Relaxed structures from a DFT study of the reaction Rh(PF3)* → Rh* + PF3* on Rh(111) precovered with 3.0 PF3 per nm²

They can include metastable forms and reference structures, such as a clean host or a free molecule. Learned potentials proposed many of the starting structures, and made any amorphous part.

A slab (F9P3Rh64), relaxed in rev-vdW-DF2 with the first 32 atoms held:
76
Lattice="10.7803 0 0 -5.3901 9.336 0 0 0 22.5" pbc="T T F"
Rh 0 1.556 6
Rh 2.695 1.556 6
Rh 5.39 1.556 6
Rh 8.085 1.556 6
Rh -1.347 3.89 6
Rh 1.347 3.89 6
Rh 4.043 3.89 6
Rh 6.738 3.89 6
Rh -2.695 6.224 6
Rh 0 6.224 6
Rh 2.695 6.224 6
Rh 5.39 6.224 6
Rh -4.043 8.558 6
Rh -1.348 8.558 6
Rh 1.348 8.558 6
Rh 4.043 8.558 6
Rh 1.347 0.778 8.2
Rh 4.043 0.778 8.2
Rh 6.738 0.778 8.2
Rh 9.433 0.778 8.2
Rh 0 3.112 8.2
Rh 2.695 3.112 8.2
Rh 5.39 3.112 8.2
Rh 8.085 3.112 8.2
Rh -1.347 5.446 8.2
Rh 1.347 5.446 8.2
Rh 4.043 5.446 8.2
Rh 6.738 5.446 8.2
Rh -2.695 7.78 8.2
Rh 0 7.78 8.2
Rh 2.695 7.78 8.2
Rh 5.39 7.78 8.2
Rh 2.688 0.001 10.362
Rh 8.084 0.001 10.363
Rh -1.351 2.349 10.373
Rh 1.341 2.348 10.37
Rh 4.03 2.346 10.365
Rh 6.74 2.345 10.364
Rh -2.697 4.68 10.378
Rh -0.005 4.667 10.371
Rh 2.687 4.68 10.38
Rh 5.385 4.677 10.365
Rh -1.353 6.99 10.38
Rh 1.343 6.992 10.381
Rh 4.039 6.998 10.379
Rh 6.731 7 10.379
Rh -0.005 9.327 10.36
Rh 5.386 9.334 10.362
Rh 2.71 1.551 12.53
Rh 5.382 1.56 12.522
Rh 8.051 1.553 12.528
Rh 4.04 3.876 12.527
Rh 6.721 3.88 12.525
Rh -0.011 6.248 12.528
Rh 5.382 6.224 12.531
Rh -4.058 8.586 12.521
Rh -1.35 8.579 12.522
Rh 1.331 8.581 12.526
Rh 4.036 8.581 12.519
Rh -0.006 1.545 12.588
Rh -1.355 3.884 12.602
Rh 1.34 3.884 12.589
Rh -2.708 6.236 12.697
Rh 2.691 6.233 12.698
P -0.043 2.953 14.468
P -2.796 6.314 14.84
P 2.751 6.313 14.841
F -1.225 2.295 15.329
F 1.146 2.294 15.323
F -0.03 4.32 15.326
F -3.887 7.217 15.532
F 3.837 7.215 15.543
F -1.549 6.833 15.642
F 1.497 6.836 15.631
F 3.009 4.994 15.657
F 7.716 4.994 15.651
